Relaxed structures: amorphous SiO2/HfO2 with an oxide layer of 75% Zr and 25% Bi

Each slab has the added oxide between SiO2 below and HfO2 above. Learned potentials melted, quenched and relaxed it. DFT then relaxed only its middle, for up to 12 steps.

A slab (Bi2Hf24O111Si24Zr6), relaxed in r2SCAN:
167
Lattice="10.5 0 0 0 10.5 0 0 0 29" pbc="T T F"
O 0.84 8.941 5.054
O 9.098 7.178 5.296
O 3.725 9.862 5.317
O 5.346 7.885 5.373
O 6.382 10.398 5.507
O 1.665 0.791 5.62
O 8.989 4.465 5.558
O 8.192 1.866 5.713
O 4.191 5.452 5.749
O 2.261 3.598 5.785
O 6.791 5.821 5.773
Si 9.937 8.491 5.833
Si 2.143 9.735 5.758
Si 5.168 9.394 5.94
O 8.937 9.77 5.922
Si 8.383 5.905 6.043
Si 7.77 0.373 6.221
Si 5.375 6.476 6.171
Si 1.586 2.216 6.383
Si 9.028 3.075 6.41
O 0.037 2.566 6.589
Si 2.922 4.879 6.577
O 1.899 6.135 6.816
O 2.336 8.826 7.119
O 10.449 7.977 7.287
Si 1.474 7.513 7.595
O 5.347 9.317 7.569
O 8.534 5.994 7.668
O 7.542 0.557 7.817
O 2.355 1.893 7.769
O 5.153 6.781 7.768
O 8.458 3.424 7.908
O 3.437 4.273 8.008
Si 5.214 8.133 8.684
Si 2.932 2.97 8.822
Si 8.52 4.809 8.778
O 9.924 0.389 9.048
O 1.664 7.264 9.147
Si 8.289 0.482 9.265
O 9.852 4.714 9.65
O 4.037 8.656 9.624
O 1.744 3.653 9.741
O 7.228 5.133 9.686
O 6.364 7.713 9.712
O 1.88 10.142 9.673
O 3.984 2.239 9.803
O 7.833 1.753 10.125
O 8.066 9.646 10.208
Si 0.39 10.334 10.213
Si 0.598 4.418 10.621
Si 6.928 6.457 10.579
O 10.419 8.612 10.594
Si 3.061 9.46 10.582
Si 1.219 7.422 10.675
O 8.372 7.082 11.05
O 0.94 5.955 11.177
Si 8.799 8.608 11.227
Si 4.176 1.704 11.341
O 3.72 0.128 11.452
O 2.317 8.299 11.471
O 0.254 0.529 11.614
O 5.732 1.651 11.724
Si 7.333 1.998 11.666
O 5.973 6.126 11.811
O 0.371 3.533 11.926
O 7.507 3.536 12.075
O 3.377 2.638 12.374
O 8.07 0.969 12.649
O 8.866 9.059 12.758
Bi 6.14 4.579 13.242
Zr 1.77 3.364 13.362
Zr 10.184 0.303 13.561
O 1.746 5.288 13.723
O 0.93 9.41 14.061
Bi 7.123 9.879 14.075
O 7.691 5.457 14.215
O 0.893 1.731 14.29
O 8.666 0.717 15.016
O 2.258 3.506 15.459
O 8.191 8.797 15.509
O 3.102 7.165 15.553
Zr 1.499 5.485 15.657
O 7.56 3.036 15.788
Zr 1.812 8.85 15.757
O 3.23 0.13 15.926
O 10.174 4.68 15.942
O 6.329 0.632 15.97
Zr 8.225 4.965 16.022
Si 7.748 1.494 16.146
O 0.548 7.309 16.067
O 6.519 6.947 16.201
Zr 1.887 1.708 16.266
O 4.787 4.708 16.319
O 0.629 0.028 16.597
Hf 4.638 6.66 16.715
Si 7.726 7.893 16.732
O 8.853 6.776 17.11
Hf 4.691 0.436 17.31
O 4.898 8.803 17.422
O 8.488 1.302 17.603
O 3.482 2.094 17.639
O 1.946 8.446 17.822
O 7.1 4.802 17.894
O 1.741 5.665 17.936
O 0.955 2.134 18.067
Hf 5.208 3.873 18.111
Hf 0.226 7.107 18.136
O 7.391 8.745 18.109
O 5.977 1.932 18.214
Hf 10.256 0.512 18.374
O 4.557 5.899 18.555
O 10.145 8.985 18.716
O 3.833 10.322 19.177
Hf 5.358 8.747 19.393
O 8.89 3.379 19.548
Hf 7.538 1.853 19.575
Hf 2.346 2.305 19.581
O 3.749 3.779 19.57
O 9.177 6.78 19.635
Hf 7.975 5.076 19.681
Hf 2.805 5.651 19.673
Hf 2.276 9.04 19.653
O 8.91 0.305 19.919
Hf 8.416 8.731 19.852
O 1.254 0.363 20.009
O 3.754 7.685 19.978
O 6.401 3.719 20.137
O 1.262 7.18 20.091
O 6.388 10.418 20.103
O 1.332 3.844 20.184
O 6.622 7.369 20.178
O 2.404 1.965 21.783
O 7.653 1.976 21.774
O 2.406 5.471 21.781
O 7.656 5.462 21.774
O 2.402 8.967 21.782
O 7.651 8.964 21.774
O 5.126 1.969 21.969
O 10.379 1.969 21.969
O 5.129 5.468 21.967
O 10.382 5.47 21.974
O 5.125 8.969 21.97
O 10.376 8.969 21.968
Hf 0.996 0.218 22.265
Hf 6.242 0.219 22.257
Hf 0.998 3.719 22.265
Hf 6.249 3.718 22.26
Hf 0.998 7.22 22.267
Hf 6.245 7.219 22.257
Hf 3.664 1.967 23.365
Hf 8.911 1.968 23.358
Hf 3.666 5.467 23.363
Hf 8.911 5.466 23.36
Hf 3.661 8.967 23.366
Hf 8.909 8.967 23.358
O 2.37 0.217 23.736
O 7.619 0.22 23.723
O 2.375 3.72 23.735
O 7.622 3.72 23.735
O 2.372 7.22 23.738
O 7.62 7.215 23.726
O 4.812 0.218 23.789
O 10.059 0.218 23.787
O 4.817 3.717 23.787
O 10.063 3.716 23.789
O 4.815 7.217 23.786
O 10.061 7.219 23.79

A slab (Bi2Hf24O111Si24Zr6), relaxed in r2SCAN:
167
Lattice="10.5 0 0 0 10.5 0 0 0 29" pbc="T T F"
O 9.739 0.756 5.044
O 1.187 9.284 5.173
O 9.006 8.667 5.371
O 8.738 3.546 5.47
O 8.251 6.157 5.455
Si 10.173 9.781 5.63
O 2.245 6.961 5.83
O 3.973 8.956 5.773
O 6.047 0.08 5.888
Si 9.345 2.083 5.954
O 5.645 2.652 5.98
O 3.972 4.904 5.979
O 6.487 8.022 6.042
Si 2.411 8.58 6.045
Si 8.047 7.609 6.168
Si 8.325 4.835 6.392
Si 5.438 9.182 6.448
O 3.032 2.526 6.498
O 0.265 2.458 6.62
Si 4.377 3.445 6.612
Si 6.451 1.424 6.692
O 8.058 1.578 6.814
Si 2.793 5.747 6.759
O 1.712 4.614 7.23
O 6.914 4.845 7.239
Si 1.647 2.975 7.253
O 10.213 9.863 7.251
O 9.506 5.06 7.505
O 2.159 9.079 7.581
O 8.411 7.379 7.777
O 3.34 6.514 8.071
O 5.422 9.258 8.091
O 5.941 1.275 8.225
O 4.755 3.789 8.172
O 0.404 7.352 8.174
Si 0.667 8.96 8.195
Si 9.608 6.411 8.403
Si 6.05 4.673 8.62
O 1.731 2.239 8.682
Si 5.891 10.416 9.1
O 5.305 5.829 9.507
Si 3.655 5.94 9.554
O 0.509 9.658 9.642
O 6.993 3.854 9.681
O 2.798 4.582 9.799
O 7.329 10.12 9.807
Si 1.895 3.254 9.984
O 9.501 5.998 9.953
O 0.34 3.695 10.244
O 4.798 0.041 10.272
O 3.121 6.969 10.658
Si 9.985 4.834 10.981
O 7.82 1.794 11.193
O 2.572 2.483 11.2
Si 7.29 3.338 11.201
Si 7.794 0.166 11.281
Si 0.388 9.789 11.252
O 9.272 9.998 11.594
O 8.608 4.256 11.707
O 1.279 8.524 11.768
Si 4.873 10.179 11.847
O 1.178 0.517 11.96
Si 2.764 7.858 11.955
O 4.088 8.798 12.135
O 0.251 5.412 12.248
O 6.138 3.615 12.266
O 6.486 10.228 12.259
Si 2.459 1.413 12.39
O 3.933 0.756 12.591
O 2.629 7.057 13.339
O 3.19 4.476 13.401
O 6.941 6.121 13.708
O 2.196 2.076 13.839
Zr 8.87 5.335 13.853
Zr 1.46 5.449 13.959
O 10.086 6.948 14.097
O 8.352 1.014 14.214
Zr 5.846 4.291 14.179
Si 3.061 3.281 14.52
O 10.244 4.017 14.459
O 7.646 3.736 14.74
O 4.559 2.953 14.973
O 5.794 8.838 14.984
Zr 9.338 2.292 15.339
Zr 6.759 7.21 15.448
Zr 7.05 10.467 15.384
O 2.072 4.07 15.54
Bi 3.142 8.098 15.648
O 1.489 6.591 15.697
O 8.331 8.806 15.661
O 5.296 5.742 15.78
O 8.55 6.085 15.893
Hf 10.133 7.849 15.893
O 1.266 9.17 15.851
O 0.418 1.309 16.11
O 5.393 0.697 16.245
O 8.122 1.28 16.721
Hf 1.314 0.156 17.43
Bi 1.622 5.239 17.471
O 3.356 6.808 17.539
O 9.772 3.95 17.624
O 6.739 6.985 17.593
O 3.245 9.37 17.629
O 10.214 6.786 17.665
O 3.599 4.155 17.823
O 6.765 4.351 17.844
O 10.127 9.33 17.778
Hf 5.064 5.597 17.912
Hf 8.477 5.587 17.942
Hf 4.786 0.225 18.006
O 6.786 9.766 17.982
O 2.886 1.339 18.194
Hf 8.673 0.226 18.343
O 0.059 1.171 18.72
O 5.233 1.82 19.156
Hf 3.398 2.926 19.337
Hf 3.183 8.073 19.341
Hf 6.735 8.194 19.343
Hf 10.086 2.978 19.362
Hf 6.74 3.124 19.434
Hf 10.37 8.009 19.4
O 8.259 1.803 19.496
O 1.553 6.867 19.513
O 5.019 6.972 19.462
O 8.467 6.983 19.466
O 1.49 3.737 19.711
O 1.508 9.415 19.758
O 4.921 9.495 19.792
O 5.026 4.284 19.878
O 8.495 4.338 19.851
O 8.505 9.45 19.911
O 3.246 3.057 21.499
O 6.734 3.055 21.503
O 10.221 3.056 21.497
O 3.256 8.309 21.492
O 6.746 8.306 21.497
O 10.236 8.307 21.495
O 3.241 0.336 21.686
O 6.74 0.336 21.695
O 10.237 0.335 21.688
O 3.244 5.584 21.696
O 6.74 5.585 21.701
O 10.238 5.582 21.695
Hf 1.488 4.476 21.98
Hf 4.991 4.471 21.988
Hf 8.485 4.47 21.986
Hf 1.49 9.726 21.972
Hf 4.992 9.721 21.976
Hf 8.487 9.721 21.979
Hf 3.238 1.807 23.081
Hf 6.736 1.808 23.088
Hf 10.233 1.808 23.08
Hf 3.246 7.062 23.08
Hf 6.744 7.062 23.087
Hf 10.242 7.06 23.081
O 1.48 3.106 23.447
O 1.497 8.36 23.444
O 1.487 0.667 23.498
O 4.983 0.661 23.503
O 8.488 0.662 23.506
O 4.985 3.104 23.465
O 8.479 3.105 23.463
O 1.492 5.92 23.504
O 4.991 5.916 23.512
O 8.495 5.914 23.51
O 4.997 8.358 23.456
O 8.492 8.357 23.458

A slab (Bi2Hf24O111Si24Zr6), relaxed in r2SCAN:
167
Lattice="10.5 0 0 0 10.5 0 0 0 29" pbc="T T F"
O 8.508 2.124 5.211
O 8 7.351 5.222
O 0.157 7.94 5.179
O 2.84 7.321 5.261
O 0.565 1.267 5.366
O 5.411 6.386 5.426
O 2.162 9.77 5.375
O 5.884 2.443 5.451
O 3.276 1.653 5.582
O 7.429 4.682 5.58
O 9.048 9.944 5.577
Si 9.534 1 5.844
Si 1.643 8.293 5.758
Si 9.2 8.319 5.828
Si 7.337 3.072 5.885
Si 6.974 6.236 5.898
Si 1.981 0.748 5.991
Si 3.934 6.487 6.121
O 3.195 5.057 6.346
Si 4.66 1.943 6.401
O 4.979 0.571 7.216
O 9.583 1.3 7.448
O 9.196 7.953 7.431
O 1.437 8.235 7.355
O 7.467 2.858 7.493
O 4.41 3.12 7.49
O 7.012 6.582 7.499
O 1.915 0.639 7.636
Si 3.121 4.091 7.634
O 4.149 7.168 7.562
O 1.792 3.168 7.766
O 7.395 0.229 8.063
Si 8.22 1.629 8.251
Si 5.835 0.018 8.469
Si 8.152 7.243 8.459
Si 1.863 1.843 8.728
O 5.501 8.992 8.787
Si 1.478 8.322 8.913
Si 4.311 7.931 8.963
O 3.286 4.847 9.063
O 8.771 5.967 9.213
O 2.981 8.759 9.35
O 1.128 6.851 9.506
O 0.524 1.684 9.6
O 0.443 9.351 9.561
O 5.563 1.017 9.696
O 7.87 8.299 9.68
O 8.483 1.952 9.821
O 2.984 1.683 9.882
O 10.054 3.986 10.07
O 4.546 6.85 10.138
Bi 6.281 3.638 10.449
Si 9.932 2.446 10.474
Si 3.702 5.483 10.509
Si 9.119 5.203 10.596
Si 1.041 6.639 11.12
Si 7.915 8.934 11.201
Si 0.431 9.466 11.184
Si 5.707 0.758 11.316
Si 2.769 1.092 11.416
O 4.654 4.553 11.38
O 7.818 4.701 11.38
O 6.764 10.06 11.402
O 2.406 5.829 11.458
O 9.365 9.662 11.518
O 1.556 0.028 11.596
O 10.129 6.026 11.554
O 4.191 0.419 11.816
O 1.057 8.096 11.834
O 6.221 2.156 11.915
O 10.123 2.204 12.047
O 7.614 7.835 12.305
O 2.286 2.281 12.378
Si 0.841 2.368 13.172
O 0.866 3.85 13.793
Bi 3.416 7.419 13.996
O 5.167 8.999 13.959
Zr 6.811 7.533 14.116
O 0.684 1.205 14.282
O 5.22 6.257 14.33
O 7.977 6.032 14.489
O 2.86 5.707 15.102
O 3.183 0.26 15.401
Zr 1.326 4.479 15.61
O 0.21 8.84 15.596
Zr 1.286 0.023 15.79
Zr 4.872 9.796 15.77
Zr 4.748 4.842 15.908
Zr 8.543 4.854 15.928
O 10.418 5.957 15.912
O 3.523 8.243 15.944
O 6.748 8.519 15.917
O 3.242 3.413 16.002
O 9.999 3.37 16.04
O 6.612 3.964 15.977
Hf 10.353 7.615 17.139
O 8.32 6.469 17.328
O 5.219 1.163 17.372
O 1.31 1.363 17.421
O 4.838 6.295 17.398
O 1.662 6.641 17.624
O 8.459 1.413 17.691
O 1.586 9.212 17.696
O 1.429 3.93 17.774
O 5.04 9.047 17.799
O 8.706 8.974 17.835
Hf 3.146 2.671 17.939
O 4.921 3.758 17.878
O 8.415 3.946 17.918
Hf 6.953 7.973 17.885
Hf 6.731 2.572 18.028
Hf 10.123 2.674 18.017
Hf 3.233 7.847 18.016
Hf 5.039 0.039 19.232
O 3.258 1.128 19.237
O 10.189 6.467 19.153
Hf 8.603 10.468 19.246
Hf 4.995 5.264 19.28
Hf 1.453 5.376 19.274
Hf 8.487 5.401 19.304
O 6.701 6.474 19.337
Hf 1.431 10.468 19.277
O 6.699 1.212 19.515
O 10.286 1.225 19.459
O 3.299 6.429 19.519
O 6.804 9.188 19.63
O 3.166 3.882 19.663
O 6.684 3.91 19.71
O 10.24 3.96 19.707
O 3.255 9.138 19.696
O 10.306 9.261 19.791
O 1.499 5.082 21.375
O 4.997 5.089 21.372
O 8.498 5.083 21.37
O 1.5 10.331 21.374
O 4.998 10.338 21.37
O 8.495 10.334 21.371
O 1.497 2.553 21.566
O 4.997 2.561 21.564
O 8.498 2.556 21.566
O 1.497 7.803 21.568
O 4.997 7.811 21.571
O 8.498 7.806 21.561
Hf 3.246 3.674 21.856
Hf 6.748 3.675 21.853
Hf 10.248 3.67 21.856
Hf 3.246 8.923 21.858
Hf 6.748 8.925 21.854
Hf 10.248 8.92 21.853
Hf 1.497 1.084 22.958
Hf 4.997 1.088 22.954
Hf 8.496 1.085 22.956
Hf 1.497 6.334 22.959
Hf 4.997 6.337 22.959
Hf 8.497 6.336 22.953
O 3.248 5.042 23.331
O 6.748 5.042 23.327
O 10.247 5.04 23.327
O 3.248 10.292 23.331
O 6.747 10.292 23.329
O 10.246 10.29 23.325
O 3.246 2.233 23.382
O 6.746 2.235 23.38
O 10.247 2.231 23.385
O 3.245 7.483 23.386
O 6.75 7.485 23.381
O 10.244 7.482 23.382

A slab (Bi2Hf24O111Si24Zr6), relaxed in r2SCAN:
167
Lattice="10.5 0 0 0 10.5 0 0 0 30" pbc="T T F"
O 2.934 7.616 5.415
O 2.021 5.082 5.569
O 2.283 10.496 5.784
O 10.009 3.853 5.934
O 4.697 5.555 5.974
Si 3.159 6.142 6.099
O 1.854 2.555 6.189
O 7.084 4.106 6.19
Si 2.674 8.983 6.297
Si 1.091 3.98 6.367
O 6.705 0.15 6.548
O 9.384 10.019 6.744
Si 2.622 1.268 6.767
O 4.266 1.364 6.755
Si 8.585 3.684 6.781
Si 6.032 5.204 6.864
O 4.204 9.258 6.875
O 8.49 2.088 7.125
O 6.965 6.523 7.117
O 1.292 8.655 7.129
Si 5.177 0.056 7.154
Si 8.154 0.487 7.275
O 9.471 7.399 7.347
Si 10.236 8.835 7.54
O 2.877 6.383 7.687
O 1.141 4.42 7.934
O 8.774 4.814 7.961
Si 8.352 6.4 7.98
O 2.164 1.002 8.327
O 5.543 4.683 8.337
Si 2.068 5.465 8.75
O 5.476 10.496 8.717
O 8.065 0.122 8.853
O 10.206 9.215 9.121
O 8.07 6.961 9.493
O 4.158 2.033 9.584
O 3.254 4.716 9.576
Si 6.712 10.473 9.728
Si 2.833 1.15 9.799
Si 4.857 4.929 9.826
O 0.971 5.939 9.862
O 3.203 10.19 10.399
O 6.732 9.066 10.5
O 6.551 1.274 10.67
O 10.358 3.455 10.698
Si 10.312 9.549 10.655
Si 5.238 2.222 10.776
O 5.583 3.781 10.752
O 5.018 6.229 10.761
Si 7.806 7.878 10.806
O 10.106 0.646 10.908
O 1.865 1.888 10.884
Si 0.337 5.005 11.069
Si 0.32 2.044 11.358
O 9.128 8.693 11.368
O 1.167 8.976 11.362
O 9.528 5.733 11.642
Si 2.708 9.454 11.766
O 4.456 1.734 12.078
O 7.196 7.075 12.066
O 1.511 4.87 12.191
O 3.657 8.237 12.208
Zr 5.133 6.91 12.7
O 2.47 0.041 12.961
O 0.097 2.099 12.984
Zr 8.481 5.782 13.344
Zr 3.464 1.644 13.704
O 6.529 5.374 13.838
Bi 0.05 8.808 13.865
O 3.95 5.617 14.018
O 8.194 2.476 14.139
O 9.955 4.405 14.118
Zr 1.897 5.238 14.072
O 9.083 7.37 14.145
O 5.362 2.76 14.197
Si 9.806 2.798 14.248
O 1.29 7.095 14.327
O 5.609 8.223 14.3
O 2.47 3.138 14.7
Si 6.748 2.1 14.818
O 6.656 0.505 14.873
O 3.995 0.251 15.121
Hf 5.335 4.628 15.273
O 9.437 9.604 15.542
O 10.475 2.178 15.64
Hf 5.758 9.47 15.685
O 1.441 9.736 15.895
O 1.255 5.061 16.13
O 6.601 2.973 16.202
Si 2.904 10.275 16.258
O 6.245 5.869 16.578
O 8.879 6.198 16.576
Hf 10.198 0.384 16.674
Bi 0.415 6.935 16.723
Hf 1.936 3.293 16.826
O 3.854 4.33 16.812
O 3.933 9.094 16.846
O 2.483 1.175 17.05
O 7.121 8.389 17.088
Si 7.471 6.729 17.18
O 8.23 0.693 17.273
O 5.304 0.915 17.708
O 8.356 3.464 18.044
Hf 6.965 2.108 18.09
O 0.507 3.475 18.374
O 2.697 6.65 18.443
O 10.134 10.018 18.58
O 2.918 3.021 18.72
O 0.125 6.261 18.691
Hf 8.085 9.66 18.73
Zr 4.216 4.819 18.791
O 7.794 6.505 18.809
Hf 3.954 8.222 18.791
O 5.215 6.557 18.944
Hf 3.818 1.183 18.974
Zr 9.242 4.799 19.054
O 2.769 9.932 19.09
O 5.702 3.446 19.377
O 5.786 8.996 19.568
O 7.376 0.721 19.668
Hf 1.276 3.096 20.244
Hf 1.528 6.544 20.198
O 0.778 8.297 20.346
O 2.946 4.839 20.433
Hf 6.541 7.184 20.372
Hf 1.003 10.209 20.383
O 2.404 1.421 20.598
O 8.054 8.832 20.591
O 4.925 1.104 20.66
O 10.381 1.527 20.713
O 8.143 4.285 20.73
O 3.482 7.846 20.67
O 0.172 4.817 20.754
Hf 6.41 10.297 21.407
Hf 6.388 3.521 21.457
O 5.52 5.494 21.454
O 7.904 6.646 21.872
O 7.247 1.804 22.023
O 5.87 8.15 22.104
O 2.342 9.959 22.102
O 1.978 3.314 22.227
O 2.196 6.574 22.242
O 10.353 9.934 22.226
Hf 3.554 1.322 22.364
Hf 9.16 1.179 22.516
O 4.602 3.141 22.517
Hf 3.497 4.935 22.542
Hf 9.193 5.002 22.482
O 10.239 6.792 22.48
Hf 3.785 8.359 22.551
O 9.848 3.098 22.721
O 4.781 10.283 22.789
Hf 8.855 8.302 22.887
O 7.852 10.095 22.885
O 7.284 4.515 23.262
Hf 6.41 6.379 23.34
O 4.415 6.525 23.602
Hf 1.161 10.032 23.815
Hf 0.985 3.147 23.922
Hf 1.099 6.685 23.941
O 2.373 1.364 24.027
O 10.369 1.182 24.209
O 2.454 8.41 24.181
O 2.365 4.789 24.25
O 10.389 4.973 24.262
O 7.686 7.505 24.292
O 10.427 8.442 24.366

A slab (Bi2Hf24O111Si24Zr6), relaxed in r2SCAN:
167
Lattice="10.5 0 0 0 10.5 0 0 0 30" pbc="T T F"
O 0.076 7.246 5.444
O 2.615 6.814 5.62
O 3.907 4.44 6.024
O 7.717 6.801 5.973
O 5.443 2.107 6.11
O 1.752 9.341 6.085
O 6.523 4.466 6.161
Si 1.427 7.761 6.195
O 3.986 0.092 6.27
O 5.176 6.732 6.262
Si 9.23 7.217 6.373
Si 3.738 6.014 6.452
O 6.92 10.473 6.456
Si 5.208 3.607 6.587
O 9.103 8.836 6.558
Si 6.545 5.991 6.729
Si 5.449 0.635 6.79
Si 2.524 10.424 7.017
O 1.488 1.186 7.243
Si 8.323 10.082 7.226
O 9.348 0.839 7.428
O 9.539 5.99 7.417
O 10.342 3.313 7.457
O 1.266 7.563 7.812
Si 0.108 1.765 7.938
O 3.376 6.123 8.037
O 5.057 3.62 8.204
Si 10.142 4.735 8.237
O 5.37 0.556 8.409
O 6.45 5.825 8.379
O 2.964 9.984 8.536
O 7.96 9.428 8.653
O 1.083 5.178 8.848
Si 2.001 6.512 8.808
Si 5.653 4.68 9.267
Si 4.172 0.146 9.415
O 0.339 1.669 9.505
O 9.255 4.785 9.636
O 2.277 7.305 10.172
O 6.569 3.804 10.314
O 4.491 5.292 10.26
O 1.041 9.693 10.345
Si 7.914 9.794 10.257
O 4.837 9.539 10.425
O 4.102 1.244 10.623
O 10.27 7.164 10.58
O 6.893 0.449 10.724
Si 0.236 0.575 10.692
O 9.251 0.012 10.796
Si 1.06 8.14 10.831
Si 9.657 5.649 10.98
O 7.737 8.502 11.211
Si 5.41 0.344 11.371
O 0.224 4.765 11.818
Si 4.045 4.933 11.783
Si 6.458 3.443 11.901
O 3.079 3.635 11.889
O 8.365 6.096 11.903
O 0.565 1.481 11.975
O 5.727 1.987 12.26
O 1.307 8.296 12.413
O 3.244 6.153 12.527
Si 8.007 7.572 12.506
O 7.898 3.377 12.609
O 5.437 4.55 12.565
Zr 1.279 3.274 12.678
O 5.22 10.209 12.899
O 9.338 8.013 13.438
O 6.742 7.717 13.529
Zr 4.266 1.483 13.738
Bi 8.697 1.798 13.693
Si 0.399 8.372 13.734
O 2.351 1.801 13.944
Si 2.603 6.244 14.038
O 10.329 3.053 14.256
O 1.978 4.758 14.31
Zr 5.077 8.604 14.42
O 0.516 9.8 14.455
O 1.268 7.219 14.601
O 3.79 7.097 14.777
O 3.784 10.274 14.897
O 5.106 2.405 15.18
Zr 1.91 0.292 15.54
O 7.721 2.155 15.479
Zr 0.766 3.731 15.966
O 9.933 6.076 16.245
O 5.979 8.688 16.169
Si 6.307 2.162 16.271
Bi 8.047 7.207 16.321
O 1.595 2.016 16.507
O 9.592 8.596 16.818
Zr 0.914 7.092 16.915
O 2.068 9.265 16.868
O 6.044 0.736 16.978
O 2.017 5.207 16.955
O 6.207 3.396 17.319
O 9.816 3.619 17.251
Hf 5.861 9.568 18.035
O 7.538 7.923 18.311
O 4.174 8.37 18.563
O 4.152 0.323 18.709
O 0.798 8.194 18.693
Hf 9.425 9.348 18.733
O 0.507 0.218 18.766
O 4.252 5.691 18.754
O 0.544 5.785 18.777
O 7.697 10.444 18.807
Hf 2.449 4.622 18.909
O 7.682 5.232 18.867
Hf 2.495 9.545 18.891
Hf 5.758 4.285 19.005
Hf 9.55 4.301 19.044
O 3.841 3.21 19.293
O 1.026 3.287 19.541
O 9.11 2.596 19.979
O 6.164 2.661 20.112
Hf 7.59 6.851 20.232
Hf 7.617 1.253 20.348
Hf 0.482 1.51 20.275
Hf 4.318 1.51 20.274
Hf 4.282 7.119 20.251
O 9.326 8.049 20.276
Hf 0.665 7.008 20.387
O 6.017 8.063 20.387
O 2.472 8.213 20.495
O 2.391 0.601 20.64
O 2.367 5.61 20.698
O 9.408 0.223 20.82
O 5.861 0.277 20.834
O 5.896 5.529 20.768
O 9.48 5.549 20.807
O 0.656 1.485 22.44
O 4.147 1.485 22.44
O 7.653 1.48 22.438
O 0.659 6.732 22.421
O 4.143 6.733 22.422
O 7.653 6.727 22.419
O 0.655 4.203 22.633
O 4.155 4.204 22.633
O 7.654 4.198 22.624
O 0.657 9.457 22.623
O 4.153 9.457 22.623
O 7.655 9.453 22.616
Hf 2.405 0.076 22.92
Hf 5.905 0.071 22.915
Hf 9.406 0.07 22.916
Hf 2.404 5.32 22.912
Hf 5.905 5.315 22.907
Hf 9.405 5.314 22.907
Hf 0.654 2.733 24.027
Hf 4.154 2.734 24.026
Hf 7.654 2.731 24.023
Hf 0.656 7.98 24.008
Hf 4.153 7.982 24.008
Hf 7.655 7.979 24.003
O 2.404 1.438 24.403
O 5.905 1.435 24.393
O 9.404 1.433 24.395
O 2.404 3.883 24.446
O 5.908 3.88 24.445
O 9.401 3.878 24.445
O 2.403 6.688 24.386
O 5.903 6.686 24.373
O 9.406 6.683 24.375
O 2.405 9.13 24.439
O 5.907 9.126 24.434
O 9.403 9.123 24.433
